Relaxed structures: amorphous As19Ga13In9Se59

A learned potential made each cell by melting and quenching, and DFT then relaxed it at 0 K.

A cell of the glass, with its volume free (As18Ga13In9Se58), relaxed in r2SCAN+rVV10:
98
Lattice="14.1145 0 0 0 14.1145 0 0 0 14.1145" pbc="T T T"
Se 10.413 5.163 0.024
Se 6.039 8.173 0.073
Se 5.678 4.403 0.436
Se 11.401 10.116 0.432
Se 5.74 0.332 0.508
Se 0.8 11.891 0.522
As 8.076 9.351 0.585
In 10.335 12.442 0.74
As 3.854 13.022 0.996
Se 11.943 0.45 1.14
Se 8.476 1.607 1.643
Ga 13.372 10.46 1.704
Ga 2.538 8.523 1.994
As 7.009 11.018 2.112
Se 2.479 0.622 2.168
Se 0.17 8.351 2.639
Ga 10.58 1.528 2.808
In 14.041 13.982 2.775
Se 7.493 5.405 2.937
Se 8.942 12.153 2.912
Se 3.743 6.771 3.055
As 6.642 2.051 3.2
Se 10.954 8.204 3.156
Se 11.226 3.813 3.313
Se 3.258 10.462 3.433
In 8.545 7.595 3.83
Se 13.147 11.722 3.841
Se 5.899 13.989 3.789
Se 6.86 9.613 4.148
Se 0.282 2.032 4.18
Ga 4.639 8.582 4.232
Ga 9.108 4.388 4.346
Ga 3.704 0.705 4.374
In 0.877 9.994 4.642
As 11.781 6.722 4.86
Se 11.1 0.455 4.963
Ga 12.355 2.599 5.187
Se 3.703 3.024 5.231
Se 7.812 2.481 5.314
Se 9.624 6.18 5.927
Se 2.817 13.286 5.94
Se 1.194 6.304 6.004
Se 8.41 12.308 6.022
Ga 9.041 0.479 6.249
Se 12.183 8.588 6.307
Se 4.852 7.684 6.548
As 2.092 2.542 7.048
Se 12.119 3.911 7.136
Se 1.648 10.15 7.112
Ga 2.526 7.904 7.192
In 5.296 3.286 7.473
Se 8.439 9.184 7.543
Se 7.073 5.195 7.662
As 3.084 0.407 7.973
Se 5.689 11.411 8.121
Se 5.471 0.815 8.196
As 0.41 5.847 8.219
Ga 6.152 8.946 8.21
As 8.224 11.494 8.244
Se 13.782 0.541 8.335
Se 12.526 7.426 8.348
Se 9.132 1.068 8.557
Se 3.049 4.038 8.642
In 11.637 1.878 8.679
Se 12 11.05 8.653
As 8.88 4.017 8.758
In 0.099 9.475 9.384
Se 1.963 7.355 9.481
Ga 13.339 12.791 9.677
Se 9.692 6.064 10.277
Se 5.073 11.909 10.343
Se 5.689 8.2 10.425
Se 1.338 11.757 10.371
As 7.138 3.53 10.474
As 4.039 9.794 10.997
As 13.988 3.295 11.205
Se 8.962 9.41 11.205
In 11.219 10.594 11.214
Se 11.645 2.526 11.31
Se 7.637 5.735 11.411
Se 13.429 5.61 11.553
Se 3.77 2.39 11.82
Ga 11.161 4.909 11.932
Se 13.328 9.108 11.905
Se 12.299 12.926 11.908
Se 8.129 2.052 12.073
As 5.256 0.434 12.28
As 4.794 4.664 12.397
Ga 0.049 11.362 12.415
As 7.64 10.763 12.682
Se 8.767 12.838 12.811
Se 3.207 13.268 12.789
Se 2.548 5.25 13.026
Se 0.252 2.378 13.441
As 4.575 9.981 13.505
Se 2.563 8.729 13.733
As 2.484 2.995 13.905
In 8.204 3.889 13.991

A cell of the glass, with its volume free (As20Ga13In9Se60), relaxed in r2SCAN+rVV10:
102
Lattice="14.2803 0 0 0 14.2803 0 0 0 14.2803" pbc="T T T"
As 8.54 8.459 0.023
Se 12.607 11.766 0.274
Se 10.302 4.486 0.478
Se 0.629 4.724 0.515
In 12.647 3.459 0.574
As 8.408 14.228 0.706
Ga 4.958 9.757 0.816
Se 6.312 7.704 0.913
Se 2.004 11.88 0.923
As 0.046 10.25 1.042
As 0.774 14.103 1.115
Se 11.387 8.225 1.183
Se 2.508 1.434 1.338
As 10.596 11.621 1.65
Se 5.893 11.798 1.588
Se 12.181 1.172 1.74
Se 2.957 8.643 1.742
Ga 10.93 6.044 2.105
Se 4.822 4.268 2.162
Se 7.166 0.444 2.732
As 8 3.809 2.86
As 0.076 6.912 2.986
In 3.773 6.477 3.099
Ga 7.32 7.816 3.147
As 10.861 9.604 3.105
Se 8.427 9.909 3.225
Se 0.482 13.656 3.5
As 13.595 1.582 3.597
Se 12.658 5.291 3.608
Se 8.913 6.062 3.58
Se 10.903 13.016 3.589
In 2.747 1.046 3.913
Ga 9.015 0.13 4.136
Se 5.971 3.787 4.176
Se 9.665 2.787 4.393
Se 1.656 5.84 4.415
Se 13.774 8.818 4.415
As 5.06 10.023 4.461
Se 5.567 7.531 4.787
Se 4.796 14.21 4.924
Se 2.904 10.148 5.441
Se 1.675 2.684 5.666
Se 12.447 1.169 5.77
Se 6.53 10.719 6.167
As 8.99 4.253 6.278
As 13.233 7.415 6.261
Se 10.841 8.045 6.438
Se 8.861 13.695 6.422
Se 12.413 11.433 6.621
Ga 11.252 13.428 6.78
Ga 0.443 1.025 6.853
Ga 3.637 14.244 6.947
Se 1.468 13.211 6.995
Se 7.296 2.925 7.518
Se 11.041 4.219 7.483
In 4.296 10.621 7.564
Se 14.249 8.981 7.896
As 2.987 7.357 8.067
Ga 10.384 6.415 8.2
Se 7.906 6.406 8.617
In 11.531 9.9 8.561
Se 4.917 12.906 8.628
In 8.834 1.064 8.68
Se 3.963 1.736 8.723
Se 14.046 2.118 8.911
Se 0.099 5.396 8.872
Se 11.356 0.189 8.996
Se 4.081 5.425 9.03
In 2.015 3.568 9.175
Se 9.128 11.321 9.227
Se 4.316 8.832 9.398
As 0.982 7.469 9.551
Ga 7.632 4.185 9.707
As 14.131 12.578 10.017
As 3.155 14.009 9.962
Se 11.248 7.657 10.109
Se 1.704 11.092 10.295
Se 7.227 0.068 10.402
Se 9.577 3.105 10.571
In 8.66 8.022 10.601
Ga 10.62 12.776 10.594
As 7.489 10.418 10.774
Se 12.388 11.098 10.887
As 5.013 6.203 11.217
Ga 0.114 1.675 11.283
Se 5.954 4.023 11.44
Ga 8.611 1.271 11.905
Se 2.107 2.993 11.853
Se 12.791 3.297 12.117
Se 0.015 13.748 12.136
Se 4.12 14.089 12.142
As 0.502 4.805 12.409
In 2.637 11.985 12.589
Se 10.389 14.022 12.585
Se 8.432 6.685 12.79
Se 4.337 9.827 12.752
Se 3.31 6.005 12.957
Se 8.504 10.715 12.973
Se 0.367 9.056 13.251
Ga 2.623 8.256 13.571
As 6.805 12.565 13.829
Se 7.459 1.853 13.912

A cell of the glass, with its volume free (As18Ga13In9Se58), relaxed in r2SCAN+rVV10:
98
Lattice="14.0275 0 0 0 14.0275 0 0 0 14.0275" pbc="T T T"
As 3.455 8.209 0.08
In 12.842 11.171 0.077
Se 10.736 9.283 0.229
In 7.203 3.557 0.411
Se 0.383 9.007 0.447
Se 3.349 2.184 0.613
Se 12.333 5.398 0.553
Se 5.003 5.235 0.742
In 7.67 0.139 0.758
Se 3.968 10.358 0.908
Se 7.122 8.03 1.258
As 10.864 0.737 1.604
Se 9.531 12.721 1.754
Se 8.905 4.94 2.006
Ga 0.886 13.121 2.209
Se 6.545 1.882 2.412
Ga 5.473 9.399 2.454
Se 12.954 11.683 2.699
Ga 13.859 9.336 2.806
Se 3.306 13.227 3.096
Se 0.245 1.172 3.189
As 7.235 6.162 3.326
Se 12.085 7.87 3.358
Ga 8.455 2.966 3.503
Se 1.356 6.093 3.522
Se 10.48 1.809 3.74
Se 6.633 11.071 3.718
Se 4.625 7.755 4.037
Se 1.612 10.197 4.105
Se 8.653 7.74 4.327
Ga 2.233 0.936 4.406
As 13.119 5.986 4.401
Se 3.87 2.784 4.467
Ga 4.675 12.105 4.757
Ga 2.256 4.444 5.037
Se 7.368 4.172 5.318
As 2.862 8.735 5.458
Se 5.883 0.024 5.636
In 6.689 9.041 5.651
Se 0.173 3.457 5.816
As 9.859 11.74 5.917
Se 11.721 10.247 6.113
As 13.51 11.958 6.114
Se 12.255 14.005 6.054
Se 4.06 10.597 6.523
Ga 4.306 1.615 6.642
Se 13.285 7.046 6.611
Se 2.26 0.237 6.818
Se 3.06 5.802 6.895
Se 11.182 3.267 6.99
In 9.221 4.977 6.976
Se 8.893 0.74 7.419
Ga 0.669 5.325 7.412
Se 8.229 10.66 7.358
Se 9.976 7.367 7.651
Se 6.065 7.509 7.692
In 6.983 12.999 7.847
As 10.685 13.247 7.75
In 0.503 1.895 7.916
Se 0.033 11.867 8.5
Se 5.079 2.673 8.577
As 13.794 9.49 8.68
Ga 3.527 4.437 8.877
Se 2.082 8.871 8.959
As 8.033 7.446 9.058
As 10.881 2.6 9.252
Se 7.753 4.998 9.321
Se 1.123 4.062 9.46
Se 5.049 12.765 9.459
Se 12.697 1.087 9.59
Se 11.515 4.731 10.287
Se 10.699 10.272 10.278
Se 4.27 6.081 10.503
As 2.113 7.167 10.813
Se 8.823 13.514 10.933
As 12.979 9.771 11.025
Se 2.792 1.212 11.213
As 9.313 4.455 11.203
Se 12.76 7.445 11.374
In 6.61 12.151 11.386
Se 6.859 9.598 11.766
Se 2.93 9.11 11.942
Se 6.438 2.709 12.087
In 9.299 8.803 12.052
As 9.996 11.968 12.215
Se 12.049 13.04 12.508
Ga 4.668 1.219 12.723
Se 8.928 6.257 12.651
As 13.705 4.457 12.848
As 3.599 4.126 13.055
Ga 1.537 1.145 13.238
As 5.723 7.265 13.462
Se 5.547 13.151 13.632
Se 13.472 2.239 13.661
Se 1.743 5.491 13.768
Ga 12.46 7.642 13.795
Se 9.513 1.846 13.893
Se 1.359 12.841 13.922

A cell of the glass, with its volume free (As20Ga13In9Se60), relaxed in r2SCAN+rVV10:
102
Lattice="14.1668 0 0 0 14.1668 0 0 0 14.1668" pbc="T T T"
Se 10.714 3.933 0.038
Se 10.272 0.033 0.297
Se 1.031 8.224 0.431
Se 3.727 0.637 0.62
Se 9.522 8.663 0.766
Se 4.835 9.048 0.995
As 4.885 12.831 1.192
Se 7.493 5.426 1.295
Se 13.481 5.358 1.33
As 2.715 10.022 1.435
In 10.036 6.032 1.479
Ga 10.629 2.023 1.562
Se 3.155 5.826 1.56
Ga 7.028 1.901 1.705
Se 7.053 13.647 1.915
In 0.111 0.884 2.221
As 1.035 6.742 2.38
Se 12.69 9.358 2.567
Se 1.035 12.669 2.741
Ga 3.755 1.544 2.837
Se 1.752 2.862 2.78
Se 5.405 3.281 2.884
Se 8.854 2.321 3.183
Se 12.215 1.99 3.414
Ga 12.722 4.385 3.389
Se 10.376 12.531 3.364
Se 2.63 9.39 3.684
Se 10.696 5.76 4.024
As 8.173 10.067 4.048
Se 6.63 8.275 4.181
In 0.211 10.373 4.331
In 8.529 14.032 4.432
In 11.803 8.106 4.615
Se 4.228 0.145 4.659
Ga 2.072 13.343 4.848
Se 3.637 5.271 4.96
Ga 1.799 3.555 5.099
Se 6.855 11.865 5.248
Se 7.328 4.994 5.295
Se 14.029 4.992 5.306
As 5.558 3.333 5.512
Ga 10.739 11.703 5.52
Se 9.728 9.452 5.849
Se 0.458 0.557 5.928
Se 13.014 11.904 6.141
Se 13.901 8.327 6.246
Se 2.528 11.366 6.242
Ga 6.618 7.167 6.299
Se 7.44 1.591 6.369
Se 10.778 2.753 6.404
As 2.009 2.041 6.986
Se 9.695 13.241 7.105
Ga 12.721 3.895 7.152
In 9.332 4.763 7.227
As 3.288 5.632 7.329
Se 4.524 7.716 7.527
As 7.611 12.163 7.549
Ga 13.082 10.051 7.716
As 6.232 0.113 7.839
Se 11.683 5.966 8.026
Se 5.028 4.197 8.214
Se 8.154 7.226 8.153
As 2.147 12.606 8.25
Se 0.321 2.922 8.445
Se 11.155 9.827 9.039
As 9.39 1.645 9.291
Se 4.18 11.811 9.258
Se 0.497 11.081 9.4
In 6.007 6.437 9.549
Se 8.655 3.959 9.722
Se 7.352 0.51 9.989
As 1.93 9.217 10.055
Ga 10.928 5.077 10.17
Se 0.166 7.626 10.329
Se 3.759 1.665 10.423
Se 2.376 5.151 10.412
Se 6.222 9.218 10.581
Se 12.267 3.207 10.74
Ga 12.153 8.589 10.831
Se 11.841 13.893 11.205
As 8.568 8.951 11.339
In 3.928 13.319 11.384
As 10.546 1.708 11.527
Ga 4.066 3.862 11.51
As 1.513 1.745 11.573
Se 10.859 6.795 11.807
Se 5.782 5.453 11.993
Se 9.09 11.205 12.117
Se 1.505 13.629 12.178
Se 2.278 10.145 12.254
As 1.213 5.234 12.521
In 4.871 9.912 12.717
Se 12.641 9.957 12.798
Se 5.771 12.45 13.055
Se 2.52 3.302 13.408
As 8.167 4.42 13.401
Se 7.085 2.301 13.528
Se 7.726 8.19 13.472
As 12.447 13.703 13.54
As 2.831 6.882 13.588
As 10.709 10.739 13.804
Se 13.575 1.632 13.948

A cell of the glass, with its volume free (As18Ga13In9Se58), relaxed in r2SCAN+rVV10:
98
Lattice="14.0435 0 0 0 14.0435 0 0 0 14.0435" pbc="T T T"
Se 7.671 6.15 0.305
Ga 13.357 12.939 0.418
Se 1.661 12.377 0.601
Se 4.359 3.073 0.717
As 5.589 7.246 0.98
Se 11.982 11.092 0.968
Se 9.613 0.013 1.242
Se 11.306 7.444 1.394
Ga 7.621 1.412 1.467
Se 13.656 5.002 1.523
Se 8.472 10.028 1.602
Se 2.648 9.006 1.827
Se 13.141 0.939 1.96
As 9.113 5.346 2.05
As 6.075 9.55 1.958
Se 6.077 13.742 2.329
Ga 5.451 3.989 2.616
Se 1.379 4.06 2.804
As 10.939 1.015 2.994
Se 7.768 3.318 2.998
Se 4.883 6.258 3.039
Ga 9.806 8.456 3.01
In 13.086 10.265 3.137
In 8.251 12.296 3.11
As 12.408 6.235 3.17
As 2.969 10.979 3.201
Se 0.081 7.843 3.914
Se 4.031 2.558 4.016
Se 8.54 6.673 3.969
Se 10.758 12.932 4.143
As 6.198 8.849 4.346
Se 0.949 11.448 4.444
Ga 5.416 0.605 4.527
Se 10.97 9.644 4.749
As 0.219 3.756 4.885
Se 3.895 9.448 4.977
Se 7.429 10.825 5.206
Se 0.837 1.548 5.445
Se 3.766 13.17 5.486
Se 7.373 1.143 5.694
Ga 12.773 8.349 5.942
Se 1.917 5.183 6.024
In 4.005 3.619 6.415
As 11.737 13.132 6.537
Se 11.338 1.559 6.7
Se 5.797 5.48 6.746
In 5.205 11.311 6.741
Se 12.651 6.215 6.958
Se 9.495 4.6 7.293
Se 13.407 10.162 7.317
Ga 13.728 1.562 7.561
Ga 6.321 0.845 7.78
Se 9.899 12.454 7.796
Se 2.229 7.903 7.943
In 2.704 13.6 8.119
Se 9.389 8.294 8.173
Se 4.103 1.81 8.256
Se 6.123 9.21 8.332
Ga 7.333 4.584 8.381
Ga 10.807 6.352 8.408
Se 0.093 13.428 8.447
Ga 9.912 2.513 8.497
As 1.382 5.639 8.491
In 11.212 10.288 8.632
Se 3.108 10.997 8.566
Se 6.491 12.749 8.704
In 4.703 6.992 8.992
Se 7.584 2.303 9.285
Se 0.17 3.087 9.26
Se 3.241 4.937 9.765
As 5.022 10.478 10.099
Se 6.931 5.888 10.352
Ga 8.714 7.546 10.444
In 1.701 8.544 10.443
Se 11.064 2.423 10.564
As 8.759 10.959 10.786
Se 10.824 6.279 10.88
Se 2.346 13.546 11.028
In 0.458 1.287 11.148
Se 0.249 10.534 11.219
Se 11.074 10.527 11.185
Se 4.201 8.535 11.296
Se 4.417 2.084 11.477
As 6.739 13.953 11.663
As 9.83 4.013 11.76
Se 7.834 9.095 12.016
Se 0.781 7.009 12.32
Se 8.705 12.738 12.393
Se 12.438 0.02 12.48
As 5.692 3.543 12.881
As 3.451 0.402 12.965
Se 5.23 12.734 13.003
As 13.866 9.084 13.136
Se 7.602 1.952 13.152
Se 0.902 2.84 13.213
As 2.031 10.15 13.74
Ga 12.781 2.096 13.765
Se 11.024 3.81 13.821

A cell of the glass, with its volume free (As20Ga13In9Se60), relaxed in r2SCAN+rVV10:
102
Lattice="14.2337 0 0 0 14.2337 0 0 0 14.2337" pbc="T T T"
Se 1.725 3.672 0.11
Ga 8.964 6.962 0.113
Se 8.369 9.412 0.181
In 1.506 0.975 0.294
Se 12.302 3.823 0.679
Se 4.922 7.537 0.697
As 4.05 3.861 0.906
As 9.679 0.057 1.141
Se 0.171 6.961 1.38
Ga 6.237 9.449 1.387
Ga 6.552 1.543 1.542
Se 4.132 1.572 1.698
As 12.21 6.058 1.671
Se 13.108 11.281 1.807
Se 7.476 13.569 1.755
Ga 1.167 4.965 2.194
As 1.162 11.9 2.231
As 9.129 4.028 2.31
Se 8.328 6.292 2.316
Se 2.322 9.779 2.336
Se 0.362 0.73 2.618
Se 3.48 5.209 2.894
In 12.542 2.675 3.038
Se 7.296 2.875 3.519
Se 6.137 10.239 3.61
Se 11.502 0.375 3.892
Se 4.277 13.095 3.88
Se 0.121 4.172 4.176
In 2.251 0.46 4.327
Se 10.484 4.036 4.347
Se 9.908 9.628 4.561
Se 6.285 8.203 4.8
In 9.32 1.589 4.913
Se 1.893 7.294 4.902
Se 7.945 13.321 4.984
As 5.75 0.328 5.126
Se 13.855 10.145 5.084
Se 12.529 6.791 5.386
In 2.484 4.58 5.553
Se 3.339 2.141 5.957
Ga 11.53 10.55 6.018
Ga 12.61 14.221 6.021
Ga 8.328 8.857 6.167
In 4.024 8.057 6.341
Se 0.726 13.718 6.346
Se 5.023 5.373 6.369
As 0.064 7.994 6.359
Se 3.471 10.841 6.423
Ga 1.06 11.34 6.652
Se 11.084 12.699 6.993
Se 12.51 2.263 7.098
Se 8.852 6.641 7.115
Ga 11.174 7.181 7.312
As 8.053 13.547 7.428
Se 5.615 13.864 7.425
Se 8.947 1.613 7.477
Se 1.114 4.947 7.876
Se 7.667 10.217 7.986
Se 11.778 9.405 8.169
As 0.679 2.689 8.292
As 4.575 5.045 8.71
Se 4.213 2.526 8.837
Se 3.601 8.084 8.907
As 3.321 10.516 8.869
Se 11.901 5.631 8.999
Se 0.943 10.795 8.96
Se 6.815 4.3 9.217
Ga 9.688 10.036 9.222
As 11.693 1.577 9.307
As 9.856 4.609 9.723
Se 12.918 13.761 9.705
As 8.277 6.629 9.824
Se 13.533 3.029 10.349
As 2.537 2.826 10.395
Se 9.772 12.091 10.548
Se 6.751 1.178 10.646
As 7.47 12.25 10.91
Se 9.793 8.306 11
Se 13.937 7.315 11.195
Se 5.699 8.878 11.155
Ga 14.171 0.804 11.271
Se 2.377 0.665 11.426
Ga 11.692 6.704 11.492
Se 12.94 10.786 11.733
In 6.212 3.518 11.827
Se 10.732 4.507 11.944
Se 2.249 9.309 11.909
Se 4.137 5.151 12.019
Se 7.773 5.963 12.475
As 6.906 10.315 12.587
As 7.174 14.067 12.579
Ga 5.574 6.962 12.658
As 14.231 9.055 12.801
As 9.502 0.533 12.965
Se 13.215 0.821 13.466
In 13.115 12.409 13.731
Se 10.231 12.571 13.777
Se 7.484 2.905 14.067
Se 11.313 7.438 14.099
In 3.235 9.576 14.211
Se 5.34 11.3 14.179
Se 1.841 12.564 14.206
